Relaxed surfaces of Pd5Sn3 (Cmmm)

Miller indices refer to the conventional cell with roughly a = 7.4 Å, b = 8.7 Å, c = 4.4 Å. A slab's termination, or an adsorbate's site, needn't be the most stable one. Unless it was free, the lattice is the bulk crystal's, which may come from another functional.

A (221) slab (20 Pd and 12 Sn atoms), relaxed in r2SCAN with the first 16 atoms held:
32
Lattice="5.6492 0 0 0.9572 10.339 0 0 0 21.7639" pbc="T T F"
Sn 5.269 4.227 9.486
Pd 5.215 9.393 9.491
Pd 0.479 1.499 9.709
Sn 3.303 1.499 9.709
Pd 0.957 6.669 9.709
Pd 3.782 6.669 9.709
Pd 2.348 3.945 9.927
Sn 2.294 9.11 9.933
Pd 4.258 2.724 11.837
Sn 5.269 7.897 11.831
Pd 0 0 12.055
Pd 2.825 0 12.055
Pd 0.479 5.169 12.055
Sn 3.303 5.169 12.055
Sn 1.337 2.442 12.278
Pd 2.348 7.615 12.273
Sn 5.257 0.67 7.103
Sn 4.31 8.172 7.171
Pd 5.21 5.706 7.288
Pd 1.037 3.075 7.474
Sn 2.354 5.479 7.476
Pd 1.462 8.268 7.463
Pd 3.83 2.983 7.576
Pd 2.251 0.249 7.654
Pd 4.356 6.42 14.11
Pd 2.776 3.685 14.188
Sn 4.252 1.189 14.288
Pd 5.569 3.594 14.29
Pd 6.102 8.739 14.301
Pd 1.396 0.962 14.476
Sn 3.253 8.836 14.593
Sn 1.35 5.999 14.661

A (221) slab (20 Pd and 12 Sn atoms), relaxed in r2SCAN with the first 16 atoms held:
32
Lattice="5.6492 0 0 0.9572 10.339 0 0 0 21.7639" pbc="T T F"
Sn 5.257 0.67 5.853
Sn 4.31 8.172 5.921
Pd 5.21 5.706 6.038
Pd 1.037 3.075 6.224
Sn 2.354 5.479 6.226
Pd 1.462 8.268 6.213
Pd 3.83 2.983 6.326
Pd 2.251 0.249 6.404
Sn 5.269 4.227 8.236
Pd 5.215 9.393 8.241
Pd 0.479 1.499 8.459
Sn 3.303 1.499 8.459
Pd 0.957 6.669 8.459
Pd 3.782 6.669 8.459
Pd 2.348 3.945 8.677
Sn 2.294 9.11 8.683
Pd 4.332 2.71 10.525
Sn 5.274 7.883 10.635
Pd 0.484 5.148 10.724
Sn 3.309 5.211 10.779
Pd 0.965 10.317 10.798
Pd 3.807 10.297 10.763
Sn 1.374 2.399 10.997
Pd 2.408 7.688 11.07
Pd 2.822 3.661 12.865
Pd 4.398 6.4 12.857
Sn 4.28 1.184 12.997
Pd 5.617 3.585 12.989
Pd 6.145 8.745 13.083
Pd 1.429 0.92 13.196
Sn 1.392 5.979 13.377
Sn 3.314 8.813 13.426

A (221) slab with H added as an adsorbate (1 H, 40 Pd and 24 Sn atoms), relaxed in r2SCAN with the first 32 atoms held:
65
Lattice="-11.2985 0 0 4.6921 -10.339 0 0 0 21.7639" pbc="T T F"
Sn -1.35 -9.669 5.853
Sn 4.3 -9.669 5.853
Sn -7.945 -2.167 5.921
Sn -2.296 -2.167 5.921
Pd -7.045 -4.633 6.038
Pd -1.396 -4.633 6.038
Pd -5.569 -7.264 6.224
Pd 0.08 -7.264 6.224
Sn -4.252 -4.86 6.226
Sn 1.397 -4.86 6.226
Pd -5.145 -2.071 6.213
Pd 0.505 -2.071 6.213
Pd -2.776 -7.356 6.326
Pd 2.873 -7.356 6.326
Pd -4.356 -10.09 6.404
Pd 1.294 -10.09 6.404
Sn -6.986 -6.112 8.236
Sn -1.337 -6.112 8.236
Pd -7.04 -0.946 8.241
Pd -1.391 -0.946 8.241
Pd -6.128 -8.84 8.459
Sn -3.303 -8.84 8.459
Pd -0.479 -8.84 8.459
Sn 2.346 -8.84 8.459
Pd -8.474 -3.67 8.459
Pd -5.649 -3.67 8.459
Pd -2.825 -3.67 8.459
Pd 0 -3.67 8.459
Pd -4.258 -6.394 8.677
Pd 1.391 -6.394 8.677
Sn -9.962 -1.228 8.683
Sn -4.312 -1.228 8.683
Pd 3.385 -7.625 10.52
Pd -2.322 -7.642 10.563
Sn -1.355 -2.464 10.629
Sn -6.993 -2.448 10.633
Pd -6.124 -5.154 10.74
Pd -0.482 -5.202 10.727
Pd -2.806 -0.035 10.749
Sn -8.956 -5.131 10.779
Sn -3.307 -5.129 10.781
Pd -8.449 -0.027 10.768
Pd -5.639 -0.03 10.811
Pd 0.009 -0.018 10.828
Sn -5.218 -7.917 11.021
Sn 0.385 -7.931 11.01
Pd -9.864 -2.647 11.049
Pd -4.191 -2.67 11.091
Pd 1.854 -6.684 12.864
Pd -7.932 -3.916 12.88
Sn -2.321 -9.155 13.028
Sn 3.319 -9.153 12.989
Pd -6.652 -6.729 12.976
Pd -3.798 -6.604 12.987
Pd -2.272 -4.032 12.986
Pd -0.974 -6.744 13.088
Pd -0.502 -1.68 13.071
Pd -6.12 -1.609 13.098
Pd 0.478 -9.41 13.21
Pd -5.166 -9.347 13.234
Sn 0.451 -4.35 13.398
Sn -5.308 -4.332 13.403
Sn -8.979 -1.472 13.375
Sn -3.301 -1.528 13.417
H -2.355 -5.754 13.716

A (221) slab with H added as an adsorbate (1 H, 40 Pd and 24 Sn atoms), relaxed in r2SCAN with the first 32 atoms held:
65
Lattice="-11.2985 0 0 4.6921 -10.339 0 0 0 21.7639" pbc="T T F"
Sn -1.35 -9.669 5.853
Sn 4.3 -9.669 5.853
Sn -7.945 -2.167 5.921
Sn -2.296 -2.167 5.921
Pd -7.045 -4.633 6.038
Pd -1.396 -4.633 6.038
Pd -5.569 -7.264 6.224
Pd 0.08 -7.264 6.224
Sn -4.252 -4.86 6.226
Sn 1.397 -4.86 6.226
Pd -5.145 -2.071 6.213
Pd 0.505 -2.071 6.213
Pd -2.776 -7.356 6.326
Pd 2.873 -7.356 6.326
Pd -4.356 -10.09 6.404
Pd 1.294 -10.09 6.404
Sn -6.986 -6.112 8.236
Sn -1.337 -6.112 8.236
Pd -7.04 -0.946 8.241
Pd -1.391 -0.946 8.241
Pd -6.128 -8.84 8.459
Sn -3.303 -8.84 8.459
Pd -0.479 -8.84 8.459
Sn 2.346 -8.84 8.459
Pd -8.474 -3.67 8.459
Pd -5.649 -3.67 8.459
Pd -2.825 -3.67 8.459
Pd 0 -3.67 8.459
Pd -4.258 -6.394 8.677
Pd 1.391 -6.394 8.677
Sn -9.962 -1.228 8.683
Sn -4.312 -1.228 8.683
Pd -2.274 -7.635 10.543
Pd 3.316 -7.675 10.58
Sn -6.981 -2.467 10.633
Sn -1.332 -2.455 10.625
Pd -6.137 -5.199 10.71
Pd -0.478 -5.225 10.734
Pd -8.448 -0.051 10.749
Sn 2.332 -5.176 10.832
Sn -3.313 -5.133 10.785
Pd -11.278 -0.032 10.794
Pd -5.634 -0.017 10.813
Pd -2.799 -0.026 10.801
Sn -5.243 -7.937 10.998
Sn 0.413 -7.941 10.985
Pd -9.852 -2.674 11.051
Pd -4.184 -2.644 11.059
Pd -2.191 -3.925 12.837
Pd -3.772 -6.675 12.875
Pd -7.858 -3.934 12.855
Sn -2.364 -9.169 12.987
Sn 3.361 -9.181 13.021
Pd 1.859 -6.78 12.99
Pd -6.63 -6.744 12.981
Pd -0.954 -6.778 13.072
Pd -6.108 -1.606 13.084
Pd -0.473 -1.581 13.085
Pd -5.164 -9.414 13.209
Pd 0.428 -9.36 13.261
Sn -5.216 -4.366 13.397
Sn 0.452 -4.337 13.378
Sn -8.959 -1.533 13.41
Sn -3.307 -1.502 13.414
H 0.413 -7.619 13.906

A (221) slab with S added as an adsorbate (40 Pd, 1 S and 24 Sn atoms), relaxed in r2SCAN with the first 32 atoms held:
65
Lattice="-11.2985 0 0 4.6921 -10.339 0 0 0 21.7639" pbc="T T F"
Sn -1.35 -9.669 5.853
Sn 4.3 -9.669 5.853
Sn -7.945 -2.167 5.921
Sn -2.296 -2.167 5.921
Pd -7.045 -4.633 6.038
Pd -1.396 -4.633 6.038
Pd -5.569 -7.264 6.224
Pd 0.08 -7.264 6.224
Sn -4.252 -4.86 6.226
Sn 1.397 -4.86 6.226
Pd -5.145 -2.071 6.213
Pd 0.505 -2.071 6.213
Pd -2.776 -7.356 6.326
Pd 2.873 -7.356 6.326
Pd -4.356 -10.09 6.404
Pd 1.294 -10.09 6.404
Sn -6.986 -6.112 8.236
Sn -1.337 -6.112 8.236
Pd -7.04 -0.946 8.241
Pd -1.391 -0.946 8.241
Pd -6.128 -8.84 8.459
Sn -3.303 -8.84 8.459
Pd -0.479 -8.84 8.459
Sn 2.346 -8.84 8.459
Pd -8.474 -3.67 8.459
Pd -5.649 -3.67 8.459
Pd -2.825 -3.67 8.459
Pd 0 -3.67 8.459
Pd -4.258 -6.394 8.677
Pd 1.391 -6.394 8.677
Sn -9.962 -1.228 8.683
Sn -4.312 -1.228 8.683
Pd -2.223 -7.625 10.523
Sn -1.362 -2.49 10.612
Sn -7.002 -2.446 10.608
Pd 3.176 -7.771 10.705
Pd -6.163 -5.243 10.684
Pd -8.471 -0.017 10.716
Pd -0.498 -5.2 10.755
Sn -3.331 -5.142 10.765
Sn 2.321 -5.13 10.764
Pd 0 -0.064 10.751
Pd -5.641 -0.017 10.801
Sn -5.316 -7.941 10.988
Pd -4.21 -2.644 11.042
Sn 0.451 -7.989 11.11
Pd -9.884 -2.639 11.076
Pd -2.783 -0.087 11.072
Pd -3.812 -6.704 12.843
Pd -7.802 -3.921 12.796
Pd -2.328 -3.965 12.878
Sn -2.484 -9.168 12.968
Pd -1.011 -6.768 13.004
Pd -6.672 -6.746 12.975
Pd 1.841 -6.403 13.008
Sn 3.469 -9.218 13.119
Pd -6.152 -1.643 13.065
Pd -0.559 -1.592 13.073
Pd -5.15 -9.49 13.176
Pd 0.103 -9.491 13.343
Sn -5.207 -4.369 13.379
Sn 0.297 -4.259 13.381
Sn -9.006 -1.616 13.484
Sn -3.391 -1.537 13.481
S 1.705 -8.246 14.574

A (221) slab with S added as an adsorbate (40 Pd, 1 S and 24 Sn atoms), relaxed in r2SCAN with the first 32 atoms held:
65
Lattice="-11.2985 0 0 4.6921 -10.339 0 0 0 21.7639" pbc="T T F"
Sn -1.35 -9.669 5.853
Sn 4.3 -9.669 5.853
Sn -7.945 -2.167 5.921
Sn -2.296 -2.167 5.921
Pd -7.045 -4.633 6.038
Pd -1.396 -4.633 6.038
Pd -5.569 -7.264 6.224
Pd 0.08 -7.264 6.224
Sn -4.252 -4.86 6.226
Sn 1.397 -4.86 6.226
Pd -5.145 -2.071 6.213
Pd 0.505 -2.071 6.213
Pd -2.776 -7.356 6.326
Pd 2.873 -7.356 6.326
Pd -4.356 -10.09 6.404
Pd 1.294 -10.09 6.404
Sn -6.986 -6.112 8.236
Sn -1.337 -6.112 8.236
Pd -7.04 -0.946 8.241
Pd -1.391 -0.946 8.241
Pd -6.128 -8.84 8.459
Sn -3.303 -8.84 8.459
Pd -0.479 -8.84 8.459
Sn 2.346 -8.84 8.459
Pd -8.474 -3.67 8.459
Pd -5.649 -3.67 8.459
Pd -2.825 -3.67 8.459
Pd 0 -3.67 8.459
Pd -4.258 -6.394 8.677
Pd 1.391 -6.394 8.677
Sn -9.962 -1.228 8.683
Sn -4.312 -1.228 8.683
Pd -2.259 -7.611 10.544
Pd 3.306 -7.627 10.572
Sn -6.998 -2.46 10.619
Sn -1.348 -2.448 10.626
Pd -6.165 -5.202 10.716
Pd -0.52 -5.209 10.745
Pd -8.476 -0.03 10.72
Pd 1.877 -10.333 10.818
Sn -3.342 -5.119 10.789
Sn 2.282 -5.111 10.79
Pd -5.66 -0.025 10.807
Pd 0 -0.022 10.763
Sn -5.259 -7.921 10.997
Sn 0.426 -7.941 11.026
Pd -9.889 -2.612 11.102
Pd -4.187 -2.623 11.071
Pd -7.867 -3.923 12.84
Pd -2.22 -3.913 12.849
Sn -2.448 -9.176 12.95
Pd -3.771 -6.686 12.871
Sn 3.371 -9.148 12.979
Pd -6.596 -6.741 13.011
Pd 1.942 -6.66 12.992
Pd -0.927 -6.794 13.09
Pd -6.128 -1.667 13.074
Pd -0.511 -1.509 13.092
Pd -5.179 -9.446 13.195
Pd 0.215 -9.466 13.284
Sn -5.227 -4.361 13.398
Sn 0.416 -4.295 13.374
Sn -3.313 -1.49 13.444
Sn -8.96 -1.554 13.486
S 0.576 -7.606 14.713

A (221) slab (40 Pd and 24 Sn atoms), relaxed in r2SCAN with the first 32 atoms held:
64
Lattice="-11.2985 0 0 4.6921 -10.339 0 0 0 21.7639" pbc="T T F"
Sn -1.35 -9.669 5.853
Sn 4.3 -9.669 5.853
Sn -7.945 -2.167 5.921
Sn -2.296 -2.167 5.921
Pd -7.045 -4.633 6.038
Pd -1.396 -4.633 6.038
Pd -5.569 -7.264 6.224
Pd 0.08 -7.264 6.224
Sn -4.252 -4.86 6.226
Sn 1.397 -4.86 6.226
Pd -5.145 -2.071 6.213
Pd 0.505 -2.071 6.213
Pd -2.776 -7.356 6.326
Pd 2.873 -7.356 6.326
Pd -4.356 -10.09 6.404
Pd 1.294 -10.09 6.404
Sn -6.986 -6.112 8.236
Sn -1.337 -6.112 8.236
Pd -7.04 -0.946 8.241
Pd -1.391 -0.946 8.241
Pd -6.128 -8.84 8.459
Sn -3.303 -8.84 8.459
Pd -0.479 -8.84 8.459
Sn 2.346 -8.84 8.459
Pd -8.474 -3.67 8.459
Pd -5.649 -3.67 8.459
Pd -2.825 -3.67 8.459
Pd 0 -3.67 8.459
Pd -4.258 -6.394 8.677
Pd 1.391 -6.394 8.677
Sn -9.962 -1.228 8.683
Sn -4.312 -1.228 8.683
Pd -2.279 -7.643 10.538
Pd 3.368 -7.646 10.54
Sn -6.984 -2.459 10.632
Sn -1.336 -2.458 10.633
Pd -6.123 -5.197 10.729
Pd -0.476 -5.194 10.73
Sn -8.953 -5.141 10.789
Sn -3.305 -5.138 10.788
Pd -11.283 -0.028 10.807
Pd -8.444 -0.04 10.766
Pd -5.633 -0.025 10.808
Pd -2.794 -0.039 10.767
Sn -5.231 -7.94 11.005
Sn 0.42 -7.94 11.007
Pd -9.851 -2.659 11.061
Pd -4.205 -2.656 11.064
Pd -3.781 -6.685 12.885
Pd 1.867 -6.683 12.889
Pd -7.854 -3.939 12.852
Pd -2.209 -3.936 12.853
Sn -2.326 -9.164 13.01
Sn 3.324 -9.163 13.012
Pd -6.636 -6.758 12.993
Pd -0.988 -6.757 12.991
Pd -6.122 -1.601 13.089
Pd -0.471 -1.605 13.088
Pd -5.175 -9.413 13.211
Pd 0.476 -9.409 13.214
Sn -5.215 -4.373 13.4
Sn 0.431 -4.372 13.399
Sn -8.961 -1.531 13.416
Sn -3.312 -1.526 13.418
